Relaxed structures from a DFT study of Rh on Ta's site in Ta (Im-3m)

They can include metastable forms and reference structures, such as a clean host or a free molecule. Learned potentials proposed many of the starting structures, and made any amorphous part.

A periodic cell (RhTa215), relaxed in r2SCAN:
216
Lattice="-9.9163 9.9163 9.9163 9.9163 -9.9163 9.9163 9.9163 9.9163 -9.9163" pbc="T T T"
Ta 8.284 8.284 -8.284
Ta 6.62 6.62 -6.62
Ta 9.916 6.625 -6.625
Ta 6.625 9.916 -6.625
Ta 4.958 4.958 -4.958
Ta 8.265 4.962 -4.962
Ta 11.568 4.962 -4.962
Ta 4.962 8.265 -4.962
Ta 8.267 8.267 -4.968
Ta 4.962 11.568 -4.962
Ta 3.296 3.296 -3.296
Ta 6.608 3.305 -3.305
Ta 9.916 3.308 -3.308
Ta 13.225 3.305 -3.305
Ta 3.305 6.608 -3.305
Ta 6.612 6.612 -3.309
Ta 9.916 6.614 -3.309
Ta 3.308 9.916 -3.308
Ta 6.614 9.916 -3.309
Ta 3.305 13.225 -3.305
Ta 8.265 1.654 -1.654
Ta 11.568 1.654 -1.654
Ta 4.955 4.955 -1.652
Ta 8.262 4.958 -1.654
Ta 11.57 4.958 -1.654
Ta 1.654 8.265 -1.654
Ta 4.958 8.262 -1.654
Ta 8.263 8.263 -1.651
Ta 1.654 11.568 -1.654
Ta 4.958 11.57 -1.654
Ta 1.633 1.633 -1.633
Ta 4.949 1.65 -1.65
Ta 14.884 1.65 -1.65
Ta 1.65 4.949 -1.65
Ta 1.65 14.884 -1.65
Rh 0 0 0
Ta 3.325 0 0
Ta 6.619 0 0
Ta 9.916 0 0
Ta 13.213 0 0
Ta 16.508 0 0
Ta 0 3.325 0
Ta 3.291 3.291 0
Ta 6.607 3.303 0
Ta 9.916 3.308 0
Ta 13.225 3.303 0
Ta 0 6.619 0
Ta 3.303 6.607 0
Ta 6.609 6.609 0
Ta 9.916 6.608 0
Ta 0 9.916 0
Ta 3.308 9.916 0
Ta 6.608 9.916 0
Ta 0 13.213 0
Ta 3.303 13.225 0
Ta 0 16.508 0
Ta 1.633 -1.633 1.633
Ta 4.949 -1.65 1.65
Ta 14.884 -1.65 1.65
Ta -1.633 1.633 1.633
Ta 1.633 1.633 1.633
Ta 4.949 1.65 1.65
Ta 14.884 1.65 1.65
Ta -1.65 4.949 1.65
Ta 1.65 4.949 1.65
Ta -1.65 14.884 1.65
Ta 1.65 14.884 1.65
Ta 8.265 -1.654 1.654
Ta 11.568 -1.654 1.654
Ta 8.265 1.654 1.654
Ta 11.568 1.654 1.654
Ta 4.955 4.955 1.652
Ta 8.262 4.958 1.654
Ta 11.57 4.958 1.654
Ta -1.654 8.265 1.654
Ta 1.654 8.265 1.654
Ta 4.958 8.262 1.654
Ta 8.263 8.263 1.651
Ta -1.654 11.568 1.654
Ta 1.654 11.568 1.654
Ta 4.958 11.57 1.654
Ta 3.296 -3.296 3.296
Ta 6.608 -3.305 3.305
Ta 9.916 -3.308 3.308
Ta 13.225 -3.305 3.305
Ta 0 0 3.325
Ta 3.291 0 3.291
Ta 6.607 0 3.303
Ta 9.916 0 3.308
Ta 13.225 0 3.303
Ta -3.296 3.296 3.296
Ta 0 3.291 3.291
Ta 3.296 3.296 3.296
Ta 6.608 3.305 3.305
Ta 9.916 3.308 3.308
Ta 13.225 3.305 3.305
Ta -3.305 6.608 3.305
Ta 0 6.607 3.303
Ta 3.305 6.608 3.305
Ta 6.612 6.612 3.309
Ta 9.916 6.614 3.309
Ta -3.308 9.916 3.308
Ta 0 9.916 3.308
Ta 3.308 9.916 3.308
Ta 6.614 9.916 3.309
Ta -3.305 13.225 3.305
Ta 0 13.225 3.303
Ta 3.305 13.225 3.305
Ta 1.65 -1.65 4.949
Ta -1.65 1.65 4.949
Ta 1.65 1.65 4.949
Ta 4.958 -4.958 4.958
Ta 8.265 -4.962 4.962
Ta 11.568 -4.962 4.962
Ta 4.955 -1.652 4.955
Ta 8.262 -1.654 4.958
Ta 11.57 -1.654 4.958
Ta 4.955 1.652 4.955
Ta 8.262 1.654 4.958
Ta 11.57 1.654 4.958
Ta -4.958 4.958 4.958
Ta -1.652 4.955 4.955
Ta 1.652 4.955 4.955
Ta 4.958 4.958 4.958
Ta 8.265 4.962 4.962
Ta 11.568 4.962 4.962
Ta -4.962 8.265 4.962
Ta -1.654 8.262 4.958
Ta 1.654 8.262 4.958
Ta 4.962 8.265 4.962
Ta 8.267 8.267 4.968
Ta -4.962 11.568 4.962
Ta -1.654 11.57 4.958
Ta 1.654 11.57 4.958
Ta 4.962 11.568 4.962
Ta 6.62 -6.62 6.62
Ta 9.916 -6.625 6.625
Ta 3.305 -3.305 6.608
Ta 6.612 -3.309 6.612
Ta 9.916 -3.309 6.614
Ta 0 0 6.619
Ta 3.303 0 6.607
Ta 6.609 0 6.609
Ta 9.916 0 6.608
Ta -3.305 3.305 6.608
Ta 0 3.303 6.607
Ta 3.305 3.305 6.608
Ta 6.612 3.309 6.612
Ta 9.916 3.309 6.614
Ta -6.62 6.62 6.62
Ta -3.309 6.612 6.612
Ta 0 6.609 6.609
Ta 3.309 6.612 6.612
Ta 6.62 6.62 6.62
Ta 9.916 6.625 6.625
Ta -6.625 9.916 6.625
Ta -3.309 9.916 6.614
Ta 0 9.916 6.608
Ta 3.309 9.916 6.614
Ta 6.625 9.916 6.625
Ta 8.284 -8.284 8.284
Ta 4.962 -4.962 8.265
Ta 8.267 -4.968 8.267
Ta 1.654 -1.654 8.265
Ta 4.958 -1.654 8.262
Ta 8.263 -1.651 8.263
Ta -1.654 1.654 8.265
Ta 1.654 1.654 8.265
Ta 4.958 1.654 8.262
Ta 8.263 1.651 8.263
Ta -4.962 4.962 8.265
Ta -1.654 4.958 8.262
Ta 1.654 4.958 8.262
Ta 4.962 4.962 8.265
Ta 8.267 4.968 8.267
Ta -8.284 8.284 8.284
Ta -4.968 8.267 8.267
Ta -1.651 8.263 8.263
Ta 1.651 8.263 8.263
Ta 4.968 8.267 8.267
Ta 8.284 8.284 8.284
Ta 6.625 -6.625 9.916
Ta 3.308 -3.308 9.916
Ta 6.614 -3.309 9.916
Ta 0 0 9.916
Ta 3.308 0 9.916
Ta 6.608 0 9.916
Ta -3.308 3.308 9.916
Ta 0 3.308 9.916
Ta 3.308 3.308 9.916
Ta 6.614 3.309 9.916
Ta -6.625 6.625 9.916
Ta -3.309 6.614 9.916
Ta 0 6.608 9.916
Ta 3.309 6.614 9.916
Ta 6.625 6.625 9.916
Ta 4.962 -4.962 11.568
Ta 1.654 -1.654 11.568
Ta 4.958 -1.654 11.57
Ta -1.654 1.654 11.568
Ta 1.654 1.654 11.568
Ta 4.958 1.654 11.57
Ta -4.962 4.962 11.568
Ta -1.654 4.958 11.57
Ta 1.654 4.958 11.57
Ta 4.962 4.962 11.568
Ta 3.305 -3.305 13.225
Ta 0 0 13.213
Ta 3.303 0 13.225
Ta -3.305 3.305 13.225
Ta 0 3.303 13.225
Ta 3.305 3.305 13.225
Ta 1.65 -1.65 14.884
Ta -1.65 1.65 14.884
Ta 1.65 1.65 14.884
Ta 0 0 16.508
